Relaxed structures from a DFT study of CH on S's site in free-standing monolayer 1T-HfS2

They can include metastable forms and reference structures, such as a clean host or a free molecule. Learned potentials proposed many of the starting structures, and made any amorphous part.

A slab (CHHf36S71, charge +2, net moment 1 μB), relaxed in HSE06:
109
Lattice="21.8967 0 0 -10.9484 18.9631 0 0 0 19" pbc="T T F"
S 19.982 0.881 7.943
S 0.102 4.377 7.939
S 18.337 4.161 7.996
S 3.747 4.308 8.046
S -1.819 7.423 8.048
S 12.753 1.046 8.105
S 16.383 1.023 8.05
S 9.087 1.06 8.127
S 7.31 4.224 8.128
S 10.966 4.205 8.11
S 14.636 4.19 8.075
S 1.876 7.449 8.073
S 5.53 7.419 8.091
S 9.152 7.371 8.113
S 12.803 7.359 8.096
S 16.463 7.354 8.075
S 7.316 10.527 8.107
S 10.967 10.515 8.115
S 14.614 10.526 8.112
S -3.653 10.557 8.104
S -0.009 10.572 8.101
S 3.662 10.562 8.107
S 9.114 13.627 8.095
S -5.5 13.725 8.128
S -1.852 13.721 8.122
S 1.803 13.709 8.114
S 5.458 13.672 8.109
S 12.769 13.683 8.133
S 10.916 16.726 8.052
S 3.614 16.845 8.104
S 7.261 16.774 8.078
S -3.699 16.885 8.142
S -0.034 16.867 8.122
S 5.361 1.053 8.198
S -7.357 16.955 8.2
S 1.515 1.23 8.453
Hf -1.612 3.037 9.289
Hf -0.006 6.4 9.447
Hf 16.505 3.141 9.462
Hf 12.805 3.156 9.533
Hf 1.934 3.507 9.489
Hf -3.591 6.258 9.462
Hf 10.984 6.312 9.538
Hf 14.644 6.294 9.503
Hf 3.726 6.456 9.512
Hf -5.454 9.456 9.533
Hf -1.835 9.503 9.537
Hf 1.82 9.531 9.523
Hf 5.497 9.52 9.549
Hf 12.798 9.456 9.54
Hf -0.022 12.665 9.548
Hf 3.627 12.655 9.546
Hf 9.044 15.671 9.518
Hf 1.793 15.81 9.55
Hf 5.429 15.783 9.527
Hf 10.703 18.695 9.497
Hf 7.227 18.93 9.452
Hf 3.625 18.961 9.54
Hf 7.278 0.028 9.564
Hf 10.933 0.011 9.554
Hf 5.494 3.199 9.583
Hf 9.139 3.175 9.555
Hf 7.338 6.335 9.559
Hf 9.148 9.467 9.555
Hf 7.277 12.604 9.552
Hf 10.955 12.602 9.563
Hf 14.593 12.622 9.558
Hf -3.667 12.651 9.554
Hf -5.509 15.808 9.565
Hf -1.857 15.822 9.562
Hf 12.748 15.767 9.588
Hf 3.633 0.011 9.749
C 0.401 1.875 9.849
H 0.849 1.622 10.827
S 18.421 2.1 10.822
S -1.73 5.12 10.82
S 14.663 2.116 10.936
S 16.498 5.224 10.911
S -3.623 8.367 10.935
S -0.002 8.448 10.945
S 5.454 17.901 10.949
S 7.299 2.134 10.998
S 10.968 2.119 10.978
S 3.599 2.239 10.997
S 5.481 5.328 10.98
S 9.151 5.277 10.986
S 12.821 5.259 10.959
S 1.83 5.411 10.981
S 7.311 8.441 10.985
S 10.975 8.412 10.98
S 14.63 8.391 10.96
S 3.655 8.479 10.979
S -5.474 11.565 10.979
S -1.844 11.6 10.981
S 1.804 11.611 10.982
S 5.458 11.596 10.994
S 9.118 11.57 10.988
S 12.779 11.559 10.989
S -7.321 14.737 11.001
S 7.256 14.717 10.983
S 10.9 14.713 10.985
S -3.687 14.767 10.993
S -0.032 14.767 10.989
S 3.619 14.754 10.984
S 9.001 17.833 10.988
S -9.261 17.889 11.003
S -1.86 17.933 10.993
S 1.804 17.92 10.983
S -5.501 17.926 11.061

A slab (CHHf36S71, charge +1, net moment 2 μB), relaxed in HSE06:
109
Lattice="21.8967 0 0 -10.9484 18.9631 0 0 0 19" pbc="T T F"
S 1.854 1.037 7.657
S 20.051 1.036 7.655
S 0.005 4.242 7.655
S 18.201 4.241 7.747
S 10.952 16.796 7.75
S 5.5 1.068 7.807
S 16.403 1.068 7.805
S 3.703 4.241 7.75
S -1.847 7.384 7.805
S 1.855 7.384 7.806
S 0.004 10.537 7.838
S -7.298 16.826 7.807
S 7.306 16.825 7.806
S -3.643 16.853 7.839
S 3.65 16.852 7.838
S 9.133 1.066 7.86
S 12.771 1.066 7.859
S 7.307 4.223 7.869
S 10.951 4.224 7.888
S 14.596 4.223 7.868
S 5.49 7.371 7.869
S 9.131 7.375 7.905
S 12.773 7.375 7.905
S 16.414 7.372 7.868
S -3.661 10.531 7.859
S 3.669 10.531 7.86
S 7.312 10.528 7.889
S 10.952 10.529 7.905
S 14.591 10.528 7.888
S -5.48 13.682 7.86
S -1.825 13.692 7.853
S 1.832 13.691 7.854
S 5.488 13.681 7.86
S 9.134 13.684 7.869
S 12.769 13.684 7.869
S 0.004 16.858 7.853
Hf 1.858 3.176 9.01
Hf 20.046 3.176 9.005
Hf 10.952 18.926 9.01
Hf 0.003 6.327 9.176
Hf -7.289 18.957 9.178
Hf 7.296 18.957 9.176
Hf 5.491 3.152 9.273
Hf 9.131 3.159 9.31
Hf 12.773 3.16 9.309
Hf 16.414 3.152 9.27
Hf -3.646 6.334 9.271
Hf 3.654 6.334 9.272
Hf 7.304 6.319 9.326
Hf 10.952 6.321 9.341
Hf 14.601 6.319 9.324
Hf -5.473 9.482 9.309
Hf -1.819 9.485 9.264
Hf 1.826 9.485 9.264
Hf 5.481 9.483 9.311
Hf 9.13 9.478 9.342
Hf 12.775 9.478 9.341
Hf -7.294 12.636 9.31
Hf -3.645 12.641 9.29
Hf 0.003 12.643 9.282
Hf 3.652 12.641 9.29
Hf 7.301 12.636 9.311
Hf 10.952 12.639 9.326
Hf -9.107 15.792 9.272
Hf -5.464 15.8 9.265
Hf -1.819 15.8 9.282
Hf 1.826 15.8 9.282
Hf 5.472 15.8 9.264
Hf 9.115 15.792 9.272
Hf -3.642 18.956 9.265
Hf 0.004 18.96 9.29
Hf 3.65 18.957 9.264
C 0.003 2.106 10.25
S 3.536 2.118 10.589
S 18.369 2.118 10.586
S -1.774 5.157 10.586
S 1.78 5.158 10.588
S -9.19 18.002 10.589
S 9.196 18.003 10.588
S 7.271 2.097 10.716
S 10.952 2.098 10.737
S 14.634 2.097 10.714
S 5.441 5.245 10.714
S 16.463 5.244 10.712
S -3.623 8.402 10.715
S 0.003 8.377 10.667
S 3.63 8.403 10.716
S -5.464 11.59 10.737
S -1.817 11.574 10.712
S 1.824 11.574 10.712
S 5.472 11.59 10.738
S 0.004 14.747 10.715
S -7.304 14.779 10.716
S -3.654 14.756 10.712
S 3.662 14.757 10.712
S 7.311 14.779 10.716
S 10.952 14.789 10.714
S -5.512 17.932 10.669
S -1.833 17.91 10.712
S 1.841 17.911 10.712
S 5.52 17.932 10.667
S 9.117 5.254 10.758
S 12.787 5.254 10.757
S 7.288 8.423 10.758
S 10.952 8.426 10.776
S 14.617 8.422 10.757
S 9.123 11.601 10.758
S 12.781 11.601 10.758
H -0.003 2.107 11.345

A slab (CHHf36S71, charge +1), relaxed in HSE06:
109
Lattice="21.8967 0 0 -10.9484 18.9631 0 0 0 19" pbc="T T F"
S 19.985 0.887 7.939
S 0.104 4.378 7.929
S 18.334 4.168 7.996
S 3.755 4.309 8.048
S -1.823 7.428 8.042
S 16.385 1.032 8.054
S 9.088 1.072 8.139
S 12.753 1.057 8.116
S 7.313 4.233 8.15
S 10.965 4.216 8.134
S 14.633 4.2 8.091
S 1.884 7.449 8.07
S 5.538 7.421 8.107
S 9.153 7.379 8.146
S 12.798 7.368 8.125
S 16.456 7.362 8.088
S 7.325 10.531 8.133
S 14.608 10.533 8.137
S -3.66 10.563 8.11
S -0.008 10.576 8.094
S 3.673 10.564 8.111
S 9.122 13.631 8.122
S -5.505 13.728 8.142
S -1.854 13.726 8.123
S 1.808 13.715 8.111
S 5.47 13.676 8.12
S 10.923 16.725 8.063
S 7.272 16.778 8.088
S -3.7 16.891 8.148
S -0.033 16.876 8.125
S 3.62 16.854 8.106
S 5.361 1.061 8.208
S 10.966 10.522 8.151
S 12.768 13.685 8.161
S -7.359 16.957 8.213
S 1.52 1.234 8.455
Hf -1.611 3.044 9.282
Hf -0.008 6.407 9.433
Hf 14.574 0.003 9.543
Hf 16.507 3.148 9.47
Hf 1.937 3.512 9.481
Hf -3.59 6.264 9.464
Hf 14.647 6.3 9.522
Hf 3.727 6.462 9.516
Hf -5.45 9.459 9.549
Hf -1.833 9.51 9.532
Hf 1.819 9.538 9.513
Hf -0.02 12.671 9.542
Hf 3.627 12.662 9.544
Hf 9.046 15.675 9.537
Hf 1.796 15.815 9.547
Hf 5.429 15.79 9.528
Hf 10.705 18.701 9.492
Hf 7.226 18.937 9.451
Hf 7.285 0.031 9.57
Hf 10.937 0.015 9.562
Hf 5.501 3.203 9.596
Hf 9.146 3.18 9.576
Hf 12.81 3.162 9.552
Hf 7.343 6.34 9.587
Hf 10.988 6.317 9.569
Hf 5.499 9.526 9.564
Hf 9.153 9.472 9.592
Hf 12.803 9.459 9.572
Hf 7.279 12.609 9.574
Hf 10.961 12.605 9.6
Hf 14.598 12.624 9.583
Hf -3.662 12.654 9.56
Hf -5.503 15.809 9.574
Hf -1.852 15.825 9.562
Hf 12.755 15.77 9.609
Hf 3.64 0.013 9.76
C 0.403 1.882 9.842
H 0.848 1.628 10.821
S 18.431 2.103 10.821
S -1.72 5.126 10.814
S 14.672 2.117 10.944
S 16.508 5.228 10.919
S -3.611 8.369 10.937
S 0.003 8.449 10.935
S 7.298 2.133 11.011
S 10.972 2.118 10.992
S 3.595 2.243 11.002
S 5.474 5.329 10.992
S 9.152 5.278 11.012
S 12.827 5.261 10.981
S 1.824 5.409 10.977
S 7.305 8.446 11.01
S 10.978 8.416 11.013
S 14.639 8.395 10.981
S 3.648 8.481 10.982
S -5.463 11.571 10.993
S -1.835 11.602 10.978
S 1.807 11.612 10.975
S 5.455 11.603 11.006
S 9.116 11.579 11.018
S 12.786 11.567 11.02
S -7.313 14.746 11.019
S 7.257 14.73 10.998
S 10.903 14.727 11.009
S -3.679 14.772 10.997
S -0.025 14.768 10.985
S 3.623 14.759 10.982
S -9.26 17.902 11.01
S -1.855 17.934 10.997
S 1.811 17.921 10.985
S 5.462 17.908 10.95
S 9.009 17.852 10.994
S -5.497 17.931 11.071

A slab (CHHf36S71, net moment 1 μB), relaxed in HSE06:
109
Lattice="21.8967 0 0 -10.9484 18.9631 0 0 0 19" pbc="T T F"
S 1.878 1.035 7.744
S 20.02 1.035 7.743
S 16.394 1.051 7.85
S 0 4.217 7.819
S 3.684 4.211 7.828
S 18.212 4.212 7.828
S 10.949 16.886 7.849
S 5.503 1.051 7.85
S 9.132 1.051 7.887
S 12.764 1.051 7.887
S 7.317 4.218 7.881
S 10.948 4.217 7.896
S 14.579 4.219 7.88
S -1.825 7.361 7.879
S 1.825 7.361 7.879
S 5.48 7.371 7.888
S 9.127 7.379 7.901
S 12.769 7.38 7.901
S 16.417 7.371 7.888
S -3.651 10.525 7.897
S 0 10.522 7.895
S 3.651 10.525 7.897
S 7.301 10.536 7.902
S 10.948 10.541 7.904
S 14.596 10.536 7.903
S -5.474 13.686 7.895
S -1.824 13.683 7.898
S 1.825 13.683 7.897
S 5.474 13.686 7.894
S 9.127 13.704 7.89
S 12.77 13.704 7.89
S -7.289 16.837 7.857
S -3.643 16.844 7.886
S 0 16.847 7.894
S 3.644 16.844 7.885
S 7.29 16.837 7.857
Hf 0 0.145 9.228
Hf 1.826 3.105 9.212
Hf 20.071 3.106 9.211
Hf -7.294 18.959 9.25
Hf 7.295 18.959 9.248
Hf 5.476 3.152 9.285
Hf 9.125 3.156 9.325
Hf 12.772 3.156 9.325
Hf 16.421 3.153 9.284
Hf 0 6.299 9.306
Hf 3.653 6.3 9.299
Hf 7.302 6.316 9.325
Hf 10.948 6.321 9.333
Hf 14.595 6.316 9.324
Hf 18.243 6.3 9.299
Hf -1.827 9.466 9.323
Hf 1.827 9.466 9.323
Hf 5.478 9.477 9.332
Hf 9.125 9.486 9.336
Hf 12.772 9.486 9.336
Hf 16.419 9.477 9.332
Hf -3.651 12.634 9.331
Hf 0 12.63 9.33
Hf 3.652 12.634 9.331
Hf -7.305 12.654 9.331
Hf 7.306 12.654 9.331
Hf 10.949 12.659 9.327
Hf -9.141 15.842 9.295
Hf -5.476 15.799 9.32
Hf -1.825 15.794 9.325
Hf 1.825 15.794 9.325
Hf 5.477 15.799 9.319
Hf 9.141 15.842 9.294
Hf -3.645 18.957 9.31
Hf 0 18.957 9.325
Hf 3.646 18.957 9.31
C 0 2.139 10.217
S 3.628 2.097 10.694
S 7.289 2.102 10.741
S 14.608 2.102 10.741
S 18.269 2.097 10.693
S -1.817 5.19 10.699
S 1.817 5.19 10.699
S 5.467 5.248 10.739
S 16.43 5.248 10.738
S -3.647 8.398 10.749
S 0 8.395 10.748
S 3.647 8.398 10.749
S -7.315 14.772 10.745
S 7.316 14.772 10.744
S 10.948 14.785 10.742
S -5.49 17.92 10.726
S 5.491 17.92 10.725
S -9.156 17.985 10.684
S 9.157 17.985 10.684
S 10.949 2.101 10.759
S 9.121 5.262 10.762
S 12.776 5.263 10.762
S 7.298 8.422 10.763
S 10.948 8.429 10.769
S 14.599 8.422 10.763
S -5.478 11.585 10.762
S -1.825 11.57 10.76
S 1.826 11.57 10.76
S 5.478 11.585 10.762
S 9.127 11.6 10.764
S 12.77 11.6 10.764
S -3.653 14.745 10.758
S 0 14.739 10.76
S 3.654 14.745 10.757
S -1.828 17.904 10.754
S 1.829 17.904 10.754
H 0.001 2.497 11.257

A slab (CHHf36S71, net moment 1 μB), relaxed in HSE06:
109
Lattice="21.8967 0 0 -10.9484 18.9631 0 0 0 19" pbc="T T F"
S 19.981 0.883 7.93
S 0.1 4.373 7.932
S 16.38 1.028 8.039
S 18.331 4.165 7.994
S 3.752 4.306 8.042
S -1.824 7.422 8.039
S 10.917 16.725 8.047
S 9.086 1.065 8.129
S 12.749 1.052 8.108
S 7.308 4.226 8.141
S 10.961 4.21 8.119
S 14.63 4.194 8.084
S 1.875 7.447 8.074
S 5.53 7.415 8.094
S 9.148 7.373 8.131
S 12.797 7.362 8.107
S 16.456 7.358 8.085
S 7.318 10.526 8.111
S 10.963 10.517 8.133
S 14.608 10.529 8.122
S -3.661 10.557 8.109
S -0.011 10.57 8.094
S 3.664 10.558 8.108
S 9.117 13.629 8.098
S -5.504 13.724 8.13
S -1.856 13.722 8.122
S 1.802 13.708 8.099
S 5.462 13.672 8.109
S 12.766 13.685 8.145
S 3.614 16.848 8.095
S 7.261 16.773 8.076
S -3.702 16.886 8.14
S -0.038 16.87 8.122
S 5.362 1.058 8.202
S -7.361 16.953 8.204
S 1.518 1.228 8.453
Hf -1.614 3.036 9.278
Hf -0.012 6.405 9.443
Hf 7.218 18.931 9.441
Hf 16.502 3.142 9.466
Hf 12.806 3.156 9.544
Hf 1.935 3.51 9.478
Hf -3.593 6.261 9.467
Hf 14.643 6.296 9.515
Hf 3.725 6.458 9.516
Hf -5.453 9.455 9.545
Hf -1.834 9.508 9.534
Hf 1.819 9.532 9.517
Hf -0.019 12.666 9.543
Hf 3.624 12.657 9.54
Hf 9.042 15.669 9.522
Hf 1.793 15.807 9.543
Hf 5.426 15.782 9.52
Hf 10.7 18.693 9.483
Hf 3.621 18.958 9.534
Hf 7.285 0.026 9.568
Hf 10.936 0.008 9.556
Hf 5.501 3.198 9.592
Hf 9.144 3.175 9.567
Hf 7.338 6.337 9.576
Hf 10.984 6.314 9.556
Hf 5.496 9.523 9.555
Hf 9.148 9.468 9.574
Hf 12.797 9.455 9.558
Hf -3.662 12.65 9.557
Hf 7.273 12.603 9.557
Hf 10.954 12.601 9.58
Hf 14.596 12.618 9.571
Hf -5.504 15.804 9.569
Hf -1.853 15.819 9.561
Hf 12.754 15.763 9.595
Hf 3.641 0.009 9.747
C 0.398 1.876 9.84
H 0.847 1.615 10.815
S 18.426 2.094 10.816
S -1.725 5.116 10.816
S 14.667 2.11 10.94
S 16.501 5.222 10.922
S -3.617 8.366 10.941
S 0.001 8.444 10.941
S 5.46 17.901 10.942
S 7.298 2.13 11.013
S 10.971 2.114 10.984
S 3.594 2.237 10.998
S 5.479 5.325 10.988
S 9.151 5.274 11.007
S 12.824 5.256 10.97
S 1.824 5.401 10.984
S 7.308 8.442 10.997
S 10.974 8.413 11.003
S 14.633 8.39 10.972
S 3.651 8.476 10.987
S -5.468 11.566 10.986
S -1.837 11.598 10.987
S 1.809 11.608 10.976
S 5.456 11.598 11.005
S 9.116 11.574 10.999
S 12.781 11.563 11.01
S -7.319 14.741 11.015
S 7.256 14.724 10.991
S 10.901 14.718 10.992
S -3.682 14.766 10.995
S -0.028 14.765 10.99
S 3.623 14.753 10.977
S 9.005 17.845 10.987
S -9.262 17.897 11
S -1.855 17.93 10.994
S 1.81 17.916 10.987
S -5.501 17.927 11.07

A slab (CHHf36S71, charge -1), relaxed in HSE06:
109
Lattice="21.8967 0 0 -10.9484 18.9631 0 0 0 19" pbc="T T F"
S 1.86 1.033 7.73
S 20.045 1.033 7.728
S 0.004 4.247 7.727
S 5.489 1.043 7.79
S 9.13 1.047 7.814
S 12.774 1.047 7.814
S 16.415 1.044 7.788
S 3.649 4.208 7.77
S 7.309 4.211 7.794
S 10.952 4.208 7.809
S 14.594 4.212 7.795
S 18.252 4.211 7.77
S -1.821 7.386 7.786
S 1.827 7.385 7.784
S 5.482 7.378 7.791
S 9.129 7.373 7.799
S 12.776 7.374 7.801
S 16.422 7.379 7.795
S -3.644 10.538 7.813
S 0.003 10.538 7.815
S 3.651 10.538 7.809
S 7.3 10.535 7.807
S 10.953 10.532 7.801
S 14.604 10.536 7.811
S -5.466 13.694 7.815
S -1.821 13.695 7.823
S 1.827 13.695 7.821
S 5.473 13.694 7.812
S 9.125 13.688 7.795
S 12.78 13.688 7.797
S -7.283 16.848 7.791
S 7.292 16.849 7.788
S -3.643 16.852 7.82
S 0.003 16.853 7.824
S 3.649 16.852 7.818
S 10.953 16.859 7.773
Hf 3.628 0.012 9.208
Hf 18.275 0.012 9.206
Hf 5.431 3.164 9.194
Hf 9.116 3.157 9.242
Hf 12.79 3.157 9.242
Hf 16.476 3.164 9.195
Hf 0.003 6.292 9.203
Hf 3.633 6.275 9.191
Hf 7.291 6.313 9.222
Hf 10.952 6.315 9.233
Hf 14.613 6.313 9.225
Hf 18.271 6.274 9.194
Hf -5.463 9.468 9.242
Hf -1.822 9.466 9.248
Hf 1.829 9.466 9.245
Hf 5.47 9.47 9.238
Hf 9.124 9.481 9.231
Hf 12.78 9.482 9.234
Hf -7.3 12.651 9.244
Hf 7.308 12.652 9.24
Hf 10.952 12.653 9.226
Hf 5.491 15.807 9.249
Hf 9.156 15.84 9.195
Hf 12.748 15.838 9.197
Hf 7.291 0.006 9.252
Hf 10.952 0.003 9.254
Hf 14.613 0.006 9.25
Hf 0.004 0.146 9.259
Hf -1.691 3.084 9.254
Hf 1.701 3.085 9.258
Hf -3.65 12.638 9.254
Hf 0.004 12.635 9.254
Hf 3.657 12.638 9.251
Hf -5.483 15.807 9.253
Hf -1.826 15.803 9.257
Hf 1.833 15.803 9.255
C 0.002 2.106 10.172
S 18.27 2.102 10.648
S -1.808 5.251 10.647
S 1.816 5.253 10.647
S 5.466 5.26 10.648
S 9.132 17.925 10.65
S 3.634 2.103 10.65
S 7.285 2.117 10.661
S 10.952 2.112 10.677
S 14.618 2.116 10.66
S 9.122 5.27 10.667
S 12.781 5.27 10.668
S 16.438 5.259 10.65
S -3.646 8.406 10.659
S 0.004 8.412 10.662
S 3.654 8.406 10.656
S 7.303 8.42 10.665
S 10.951 8.426 10.666
S 14.6 8.42 10.669
S -5.475 11.583 10.678
S -1.822 11.581 10.683
S 1.831 11.581 10.681
S 5.483 11.583 10.674
S 9.132 11.588 10.667
S 12.77 11.588 10.669
S -3.65 14.747 10.686
S 0.004 14.746 10.687
S 3.658 14.747 10.683
S -7.314 14.756 10.663
S 7.32 14.756 10.659
S 10.951 14.76 10.652
S -9.127 17.926 10.652
S -5.483 17.915 10.668
S -1.823 17.912 10.686
S 1.832 17.911 10.685
S 5.491 17.915 10.665
H 0.005 2.102 11.273

A slab (CHHf36S71, charge +2, net moment 1 μB), relaxed in rev-vdW-DF2:
109
Lattice="21.7761 0 0 -10.888 18.8586 0 0 0 19" pbc="T T F"
S 19.874 0.884 7.917
S 0.101 4.354 7.918
S 16.291 1.024 8.017
S 18.237 4.143 7.97
S 14.55 4.172 8.048
S 3.73 4.283 8.031
S 16.368 7.32 8.048
S -1.811 7.386 8.017
S 1.87 7.408 8.047
S 10.862 16.633 8.03
S 7.225 16.682 8.048
S 12.679 1.046 8.076
S 9.033 1.061 8.107
S 7.267 4.204 8.115
S 10.899 4.186 8.091
S 9.099 7.333 8.096
S 12.727 7.324 8.075
S 5.501 7.377 8.071
S -3.637 10.504 8.075
S -0.01 10.515 8.067
S 3.645 10.503 8.075
S 7.278 10.469 8.082
S 10.905 10.461 8.096
S 14.53 10.475 8.091
S 1.793 13.636 8.076
S 5.433 13.598 8.076
S 9.068 13.554 8.072
S 12.698 13.611 8.117
S -5.473 13.654 8.108
S -1.845 13.65 8.091
S -3.681 16.796 8.121
S -0.038 16.779 8.091
S 3.595 16.758 8.068
S 5.326 1.051 8.188
S -7.317 16.868 8.189
S 1.525 1.22 8.449
Hf -1.604 3.026 9.295
Hf 16.414 3.128 9.45
Hf -3.573 6.228 9.449
Hf -0.007 6.366 9.43
Hf 7.187 18.829 9.43
Hf 10.875 0.013 9.543
Hf 14.493 0.002 9.523
Hf 12.736 3.142 9.525
Hf 1.93 3.496 9.497
Hf 10.925 6.28 9.537
Hf 14.565 6.262 9.493
Hf 3.705 6.426 9.51
Hf -5.424 9.407 9.525
Hf 12.73 9.406 9.537
Hf -1.825 9.454 9.522
Hf 1.806 9.483 9.507
Hf 5.466 9.472 9.54
Hf 7.236 12.537 9.541
Hf -3.645 12.582 9.543
Hf -0.023 12.6 9.528
Hf 3.605 12.59 9.524
Hf 8.993 15.584 9.512
Hf 1.782 15.727 9.529
Hf 5.395 15.7 9.508
Hf 10.641 18.588 9.491
Hf 7.24 0.031 9.561
Hf 5.468 3.184 9.591
Hf 9.092 3.16 9.557
Hf 7.299 6.303 9.562
Hf 9.1 9.418 9.553
Hf 10.897 12.535 9.563
Hf 14.514 12.555 9.558
Hf -5.477 15.721 9.563
Hf -1.847 15.737 9.552
Hf 12.681 15.682 9.592
Hf 3.618 0.01 9.766
C 0.387 1.876 9.859
H 0.833 1.617 10.848
S 18.314 2.091 10.83
S -1.724 5.101 10.831
S 14.585 2.105 10.939
S 16.407 5.199 10.917
S -3.601 8.323 10.938
S -0.001 8.407 10.946
S 5.426 17.804 10.947
S 7.263 2.123 11.018
S 10.912 2.107 10.988
S 3.583 2.233 11.024
S 12.753 5.232 10.969
S 5.45 5.305 10.999
S 9.103 5.252 11.004
S 1.814 5.393 10.999
S 14.551 8.347 10.969
S 3.631 8.441 10.987
S 7.268 8.402 10.999
S 10.915 8.37 10.994
S -5.439 11.502 10.988
S -1.829 11.538 10.982
S 5.425 11.539 10.998
S 9.063 11.511 10.999
S 12.709 11.498 11.005
S 1.796 11.552 10.98
S 7.212 14.642 10.989
S 10.836 14.634 11
S -7.277 14.656 11.019
S -3.66 14.685 11.002
S -0.026 14.686 10.989
S 3.599 14.675 10.98
S 8.944 17.741 10.997
S -9.214 17.789 11.022
S -1.843 17.834 11.002
S 1.799 17.821 10.983
S -5.46 17.824 11.083

A slab (CHHf36S71, charge +1), relaxed in rev-vdW-DF2:
109
Lattice="21.7761 0 0 -10.888 18.8586 0 0 0 19" pbc="T T F"
S 19.872 0.881 7.911
S 0.1 4.351 7.911
S 16.287 1.026 8.023
S 18.229 4.143 7.976
S 3.736 4.279 8.033
S -1.819 7.383 8.022
S 10.864 16.626 8.033
S 12.676 1.048 8.089
S 9.032 1.062 8.12
S 7.269 4.205 8.135
S 10.899 4.188 8.114
S 14.547 4.173 8.069
S 9.099 7.331 8.125
S 12.724 7.321 8.104
S 16.362 7.317 8.068
S 1.872 7.403 8.051
S 5.506 7.373 8.088
S -3.644 10.499 8.089
S -0.012 10.511 8.072
S 3.649 10.498 8.087
S 7.282 10.463 8.104
S 10.903 10.455 8.125
S 14.525 10.468 8.113
S 9.07 13.547 8.088
S -5.477 13.648 8.119
S -1.847 13.645 8.099
S 1.792 13.633 8.083
S 5.436 13.592 8.087
S 12.695 13.604 8.134
S 7.227 16.678 8.052
S -3.683 16.794 8.127
S -0.038 16.779 8.1
S 3.593 16.757 8.073
S 5.327 1.05 8.195
S -7.32 16.863 8.195
S 1.527 1.213 8.448
Hf -1.605 3.021 9.288
Hf -0.009 6.367 9.426
Hf 7.185 18.827 9.427
Hf 14.492 -0.002 9.53
Hf 12.735 3.138 9.546
Hf 16.413 3.126 9.462
Hf 1.928 3.496 9.484
Hf -3.573 6.224 9.462
Hf 14.565 6.259 9.519
Hf 3.706 6.426 9.517
Hf -5.424 9.402 9.545
Hf -1.827 9.452 9.529
Hf 1.804 9.483 9.508
Hf -0.024 12.597 9.534
Hf 3.602 12.588 9.529
Hf 8.991 15.58 9.518
Hf 1.781 15.724 9.534
Hf 5.392 15.699 9.509
Hf 10.641 18.583 9.486
Hf 7.242 0.027 9.568
Hf 10.875 0.01 9.555
Hf 5.467 3.179 9.603
Hf 9.092 3.157 9.575
Hf 7.301 6.298 9.588
Hf 10.926 6.276 9.566
Hf 9.101 9.413 9.584
Hf 12.73 9.401 9.565
Hf 5.466 9.47 9.558
Hf 7.235 12.533 9.558
Hf 10.898 12.529 9.588
Hf 14.515 12.549 9.575
Hf -3.644 12.578 9.554
Hf -5.476 15.716 9.567
Hf -1.847 15.734 9.556
Hf 12.683 15.675 9.603
Hf 3.62 0.005 9.769
C 0.384 1.873 9.85
H 0.829 1.615 10.839
S 18.322 2.084 10.83
S -1.717 5.093 10.829
S 16.411 5.192 10.932
S -0.001 8.398 10.947
S 5.429 17.803 10.947
S 7.259 2.116 11.03
S 10.911 2.1 11.004
S 14.589 2.098 10.951
S 3.573 2.23 11.023
S 9.099 5.244 11.028
S 12.754 5.226 10.993
S 5.44 5.299 11.011
S 1.807 5.381 10.996
S -3.596 8.318 10.95
S 14.553 8.343 10.993
S 3.624 8.434 10.996
S 7.262 8.399 11.021
S 10.914 8.366 11.023
S -5.437 11.502 11.003
S -1.827 11.534 10.99
S 1.795 11.546 10.984
S 5.421 11.538 11.011
S 9.06 11.513 11.021
S 12.711 11.499 11.027
S 7.211 14.646 10.996
S 10.834 14.64 11.011
S -7.276 14.657 11.029
S -3.66 14.685 11.008
S -0.026 14.682 10.993
S 3.601 14.673 10.984
S 8.946 17.746 10.997
S -9.218 17.791 11.023
S -1.845 17.829 11.008
S 1.8 17.817 10.99
S -5.463 17.821 11.089
